Relaxed surfaces of TiAl2Ru3 (P-3m1)

Miller indices refer to the conventional cell with roughly a = 4.2 Å, c = 5.2 Å. A slab's termination, or an adsorbate's site, needn't be the most stable one. Unless it was free, the lattice is the bulk crystal's, which may come from another functional.

A (11-20) slab (10 Al, 15 Ru and 5 Ti atoms), relaxed in r2SCAN:
30
Lattice="5.1769 0 0 0 7.4021 0 0 0 23.2472" pbc="T T F"
Ru 2.588 0 7.431
Ru 0.867 2.467 7.366
Al 3.459 2.47 7.365
Al 1.718 4.932 7.365
Ru 4.31 4.935 7.366
Ti 0 0 7.471
Ru 4.28 1.217 9.487
Al 1.706 1.264 9.505
Ti 0 3.701 9.456
Ru 2.588 3.701 9.506
Al 3.471 6.138 9.505
Ru 0.896 6.185 9.487
Ti 0 0 11.624
Ru 2.588 0 11.624
Ru 0.879 2.479 11.624
Al 3.462 2.467 11.624
Al 1.715 4.936 11.624
Ru 4.298 4.923 11.624
Al 1.706 1.264 13.743
Ru 2.588 3.701 13.741
Al 3.471 6.138 13.743
Ru 4.28 1.217 13.76
Ti 0 3.701 13.792
Ru 0.896 6.185 13.76
Ti 0 0 15.776
Ru 2.588 0 15.816
Ru 0.867 2.467 15.881
Al 3.459 2.47 15.882
Al 1.718 4.932 15.882
Ru 4.31 4.935 15.881

A (11-20) slab with F added as an adsorbate (20 Al, 1 F, 30 Ru and 10 Ti atoms), relaxed in r2SCAN with the first 36 atoms held:
61
Lattice="5.1769 7.4021 0 -5.1769 7.4021 0 0 0 23.2472" pbc="T T F"
Al -1.718 2.47 6.115
Ru 0.867 2.467 6.116
Ru -0.867 4.935 6.116
Al 1.718 4.932 6.115
Al -1.718 9.872 6.115
Ru 0.867 9.87 6.116
Ru -0.867 12.337 6.116
Al 1.718 12.335 6.115
Ti 0 0 6.221
Ru -2.588 7.402 6.181
Ti 0 7.402 6.221
Ru 2.588 7.402 6.181
Ti 0 3.701 8.206
Ru -4.28 6.185 8.237
Ru 0.896 6.185 8.237
Ru -0.896 8.62 8.237
Ru 4.28 8.62 8.237
Ti 0 11.103 8.206
Ru -2.588 3.701 8.256
Ru 2.588 3.701 8.256
Al -1.706 6.138 8.255
Al 3.471 6.138 8.255
Al -3.471 8.666 8.255
Al 1.706 8.666 8.255
Ti 0 0 10.374
Al -1.715 2.467 10.374
Ru 0.879 2.479 10.374
Ru -0.879 4.923 10.374
Al 1.715 4.936 10.374
Ru -2.588 7.402 10.374
Ti 0 7.402 10.374
Ru 2.588 7.402 10.374
Al -1.715 9.869 10.374
Ru 0.879 9.882 10.374
Ru -0.879 12.325 10.374
Al 1.715 12.338 10.374
Ru -2.577 3.702 12.479
Ti 0.011 3.694 12.542
Ru 2.593 3.707 12.488
Al 3.475 6.145 12.482
Ru -4.285 6.191 12.531
Al -1.714 6.151 12.502
Ru 0.895 6.179 12.511
Ru -0.887 8.614 12.497
Ru 4.29 8.612 12.52
Al -3.47 8.664 12.502
Al 1.707 8.661 12.488
Ti 0.016 11.106 12.518
Ti -0.107 7.382 14.535
Al -1.703 2.47 14.603
Ru 0.94 2.459 14.638
Ru -0.866 4.923 14.616
Al 1.706 4.897 14.625
Ti 5.031 7.317 14.643
Ru 2.574 7.39 14.564
Ru -2.571 7.481 14.595
Al -1.66 9.905 14.592
Ru 0.89 9.864 14.613
Ru -0.874 12.345 14.633
Al 1.736 12.318 14.602
F -4.273 7.887 16.145

A (11-20) slab with F added as an adsorbate (20 Al, 1 F, 30 Ru and 10 Ti atoms), relaxed in r2SCAN with the first 36 atoms held:
61
Lattice="5.1769 7.4021 0 -5.1769 7.4021 0 0 0 23.2472" pbc="T T F"
Al -1.718 2.47 6.115
Ru 0.867 2.467 6.116
Ru -0.867 4.935 6.116
Al 1.718 4.932 6.115
Al -1.718 9.872 6.115
Ru 0.867 9.87 6.116
Ru -0.867 12.337 6.116
Al 1.718 12.335 6.115
Ti 0 0 6.221
Ru -2.588 7.402 6.181
Ti 0 7.402 6.221
Ru 2.588 7.402 6.181
Ti 0 3.701 8.206
Ru -4.28 6.185 8.237
Ru 0.896 6.185 8.237
Ru -0.896 8.62 8.237
Ru 4.28 8.62 8.237
Ti 0 11.103 8.206
Ru -2.588 3.701 8.256
Ru 2.588 3.701 8.256
Al -1.706 6.138 8.255
Al 3.471 6.138 8.255
Al -3.471 8.666 8.255
Al 1.706 8.666 8.255
Ti 0 0 10.374
Al -1.715 2.467 10.374
Ru 0.879 2.479 10.374
Ru -0.879 4.923 10.374
Al 1.715 4.936 10.374
Ru -2.588 7.402 10.374
Ti 0 7.402 10.374
Ru 2.588 7.402 10.374
Al -1.715 9.869 10.374
Ru 0.879 9.882 10.374
Ru -0.879 12.325 10.374
Al 1.715 12.338 10.374
Ru -2.586 3.703 12.49
Ti 0.005 3.69 12.527
Al -1.705 6.146 12.485
Al 3.471 6.133 12.482
Ru -4.282 6.182 12.507
Ru -0.893 8.618 12.503
Ru 4.291 8.616 12.5
Al -3.467 8.66 12.494
Al 1.706 8.664 12.499
Ru -2.59 11.097 12.492
Ti -0.002 11.09 12.54
Ru 0.893 6.192 12.552
Ti 5.122 7.383 14.522
Ru 0.876 2.48 14.621
Ru -0.953 4.884 14.589
Ru -2.571 7.391 14.571
Ti -0.071 7.407 14.605
Ru 2.667 7.426 14.55
Al -1.716 9.854 14.638
Ru 0.87 9.856 14.634
Al 3.452 9.861 14.607
Ru -0.886 12.312 14.617
Al 1.682 12.331 14.629
Al 1.707 4.919 14.656
F 1.019 6.232 15.939

A (11-20) slab with F added as an adsorbate (20 Al, 1 F, 30 Ru and 10 Ti atoms), relaxed in r2SCAN with the first 36 atoms held:
61
Lattice="5.1769 7.4021 0 -5.1769 7.4021 0 0 0 23.2472" pbc="T T F"
Al -1.718 2.47 6.115
Ru 0.867 2.467 6.116
Ru -0.867 4.935 6.116
Al 1.718 4.932 6.115
Al -1.718 9.872 6.115
Ru 0.867 9.87 6.116
Ru -0.867 12.337 6.116
Al 1.718 12.335 6.115
Ti 0 0 6.221
Ru -2.588 7.402 6.181
Ti 0 7.402 6.221
Ru 2.588 7.402 6.181
Ti 0 3.701 8.206
Ru -4.28 6.185 8.237
Ru 0.896 6.185 8.237
Ru -0.896 8.62 8.237
Ru 4.28 8.62 8.237
Ti 0 11.103 8.206
Ru -2.588 3.701 8.256
Ru 2.588 3.701 8.256
Al -1.706 6.138 8.255
Al 3.471 6.138 8.255
Al -3.471 8.666 8.255
Al 1.706 8.666 8.255
Ti 0 0 10.374
Al -1.715 2.467 10.374
Ru 0.879 2.479 10.374
Ru -0.879 4.923 10.374
Al 1.715 4.936 10.374
Ru -2.588 7.402 10.374
Ti 0 7.402 10.374
Ru 2.588 7.402 10.374
Al -1.715 9.869 10.374
Ru 0.879 9.882 10.374
Ru -0.879 12.325 10.374
Al 1.715 12.338 10.374
Ru -2.588 3.701 12.475
Ti 0.001 3.687 12.535
Ru 2.588 3.701 12.486
Al -1.702 6.14 12.491
Ru -4.277 6.19 12.512
Ru 0.9 6.184 12.502
Al 3.493 6.15 12.497
Ru -0.9 8.62 12.502
Ru 4.277 8.614 12.512
Al -3.493 8.654 12.497
Al 1.702 8.664 12.491
Ti -0.001 11.117 12.535
Ti 0 7.402 14.532
Al -1.722 2.476 14.589
Ru 0.894 2.47 14.618
Ru -0.871 4.935 14.623
Al 1.7 4.92 14.619
Ru -2.572 7.423 14.552
Ru 2.572 7.381 14.552
Al -1.7 9.885 14.619
Ru 0.871 9.87 14.623
Ru -0.894 12.334 14.618
Al 1.722 12.328 14.589
Ti 0 0 14.787
F 0 0 16.592

A (10-12) slab (10 Al, 15 Ru and 5 Ti atoms), relaxed in r2SCAN:
30
Lattice="4.2736 0 0 0 9.0328 0 0 0 23.2513" pbc="T T F"
Ru 2.137 1.377 7.406
Ru 2.137 4.493 7.441
Al 0 5.948 7.415
Ru 2.137 7.442 7.394
Al 0 8.944 7.398
Ti 0 2.935 7.466
Ru 0 1.46 9.516
Al 2.137 2.935 9.488
Ru 0 4.424 9.507
Al 2.137 5.955 9.524
Ru 0 7.442 9.499
Ti 2.137 8.946 9.483
Ru 2.137 1.418 11.626
Al 0 2.937 11.639
Ru 2.137 4.414 11.597
Ti 0 5.934 11.626
Al 0 8.931 11.612
Ru 2.137 7.454 11.654
Ru 0 1.375 13.736
Al 2.137 5.913 13.727
Ru 0 7.444 13.745
Ti 2.137 2.922 13.768
Ru 0 4.426 13.752
Al 2.137 8.933 13.763
Ru 2.137 1.459 15.845
Al 0 5.921 15.836
Ru 2.137 7.375 15.81
Ti 0 8.933 15.786
Al 0 2.924 15.853
Ru 2.137 4.426 15.857

A (10-12) slab with F added as an adsorbate (20 Al, 1 F, 30 Ru and 10 Ti atoms), relaxed in r2SCAN with the first 36 atoms held:
61
Lattice="8.5472 0 0 0 9.0328 0 0 0 23.2513" pbc="T T F"
Ru 2.137 7.442 6.144
Ru 6.41 7.442 6.144
Al 0 8.944 6.148
Al 4.274 8.944 6.148
Ru 2.137 1.377 6.156
Ru 6.41 1.377 6.156
Ti 0 2.935 6.216
Ti 4.274 2.935 6.216
Ru 2.137 4.493 6.191
Ru 6.41 4.493 6.191
Al 0 5.948 6.165
Al 4.274 5.948 6.165
Al 2.137 2.935 8.238
Al 6.41 2.935 8.238
Ru 0 7.442 8.249
Ru 4.274 7.442 8.249
Ti 2.137 8.946 8.233
Ti 6.41 8.946 8.233
Ru 0 1.46 8.266
Ru 4.274 1.46 8.266
Ru 0 4.424 8.257
Ru 4.274 4.424 8.257
Al 2.137 5.955 8.274
Al 6.41 5.955 8.274
Ru 2.137 4.414 10.347
Ru 6.41 4.414 10.347
Ru 2.137 1.418 10.376
Ru 6.41 1.418 10.376
Al 0 2.937 10.389
Al 4.274 2.937 10.389
Ti 0 5.934 10.376
Ti 4.274 5.934 10.376
Ru 2.137 7.454 10.404
Ru 6.41 7.454 10.404
Al 0 8.931 10.362
Al 4.274 8.931 10.362
Ru 0 1.365 12.522
Ru 4.274 1.388 12.482
Ti 2.143 2.924 12.514
Ti 6.404 2.924 12.514
Ru 0 4.427 12.497
Ru 4.274 4.436 12.493
Al 2.13 5.919 12.478
Al 6.417 5.919 12.478
Ru 4.274 7.438 12.487
Ru 0 7.45 12.486
Al 2.141 8.931 12.508
Al 6.407 8.931 12.507
Ti 4.273 8.948 14.528
Ru 2.224 1.424 14.582
Ru 6.323 1.424 14.582
Al 0 2.955 14.598
Al 4.273 2.952 14.592
Ru 2.133 4.432 14.593
Ru 6.414 4.431 14.593
Al 0 5.925 14.581
Al 4.274 5.93 14.584
Ru 2.127 7.388 14.564
Ru 6.42 7.388 14.565
Ti 0 8.889 14.592
F 0.006 1.522 15.883

A (10-12) slab with F added as an adsorbate (20 Al, 1 F, 30 Ru and 10 Ti atoms), relaxed in r2SCAN with the first 36 atoms held:
61
Lattice="8.5472 0 0 0 9.0328 0 0 0 23.2513" pbc="T T F"
Ru 2.137 7.442 6.144
Ru 6.41 7.442 6.144
Al 0 8.944 6.148
Al 4.274 8.944 6.148
Ru 2.137 1.377 6.156
Ru 6.41 1.377 6.156
Ti 0 2.935 6.216
Ti 4.274 2.935 6.216
Ru 2.137 4.493 6.191
Ru 6.41 4.493 6.191
Al 0 5.948 6.165
Al 4.274 5.948 6.165
Al 2.137 2.935 8.238
Al 6.41 2.935 8.238
Ru 0 7.442 8.249
Ru 4.274 7.442 8.249
Ti 2.137 8.946 8.233
Ti 6.41 8.946 8.233
Ru 0 1.46 8.266
Ru 4.274 1.46 8.266
Ru 0 4.424 8.257
Ru 4.274 4.424 8.257
Al 2.137 5.955 8.274
Al 6.41 5.955 8.274
Ru 2.137 4.414 10.347
Ru 6.41 4.414 10.347
Ru 2.137 1.418 10.376
Ru 6.41 1.418 10.376
Al 0 2.937 10.389
Al 4.274 2.937 10.389
Ti 0 5.934 10.376
Ti 4.274 5.934 10.376
Ru 2.137 7.454 10.404
Ru 6.41 7.454 10.404
Al 0 8.931 10.362
Al 4.274 8.931 10.362
Ru -0.001 1.371 12.487
Ru 4.273 1.376 12.472
Ti 2.135 2.914 12.514
Ti 6.41 2.914 12.507
Ru 0.003 4.419 12.481
Ru 4.271 4.426 12.494
Al 2.14 5.938 12.501
Al 6.412 5.908 12.461
Ru 4.282 7.439 12.493
Ru 8.546 7.463 12.531
Al 2.134 8.928 12.524
Al 6.413 8.943 12.507
Al 0 5.869 14.526
Ru 6.384 7.372 14.547
Ti 4.247 8.942 14.535
Ru 2.174 1.482 14.563
Ru 6.395 1.454 14.599
Al 4.272 2.939 14.585
Al 8.526 2.921 14.584
Ru 2.115 4.43 14.597
Ru 6.406 4.446 14.59
Al 4.227 5.917 14.566
Ru 2.186 7.465 14.626
Ti 8.423 8.93 14.665
F 0.799 8.295 16.212
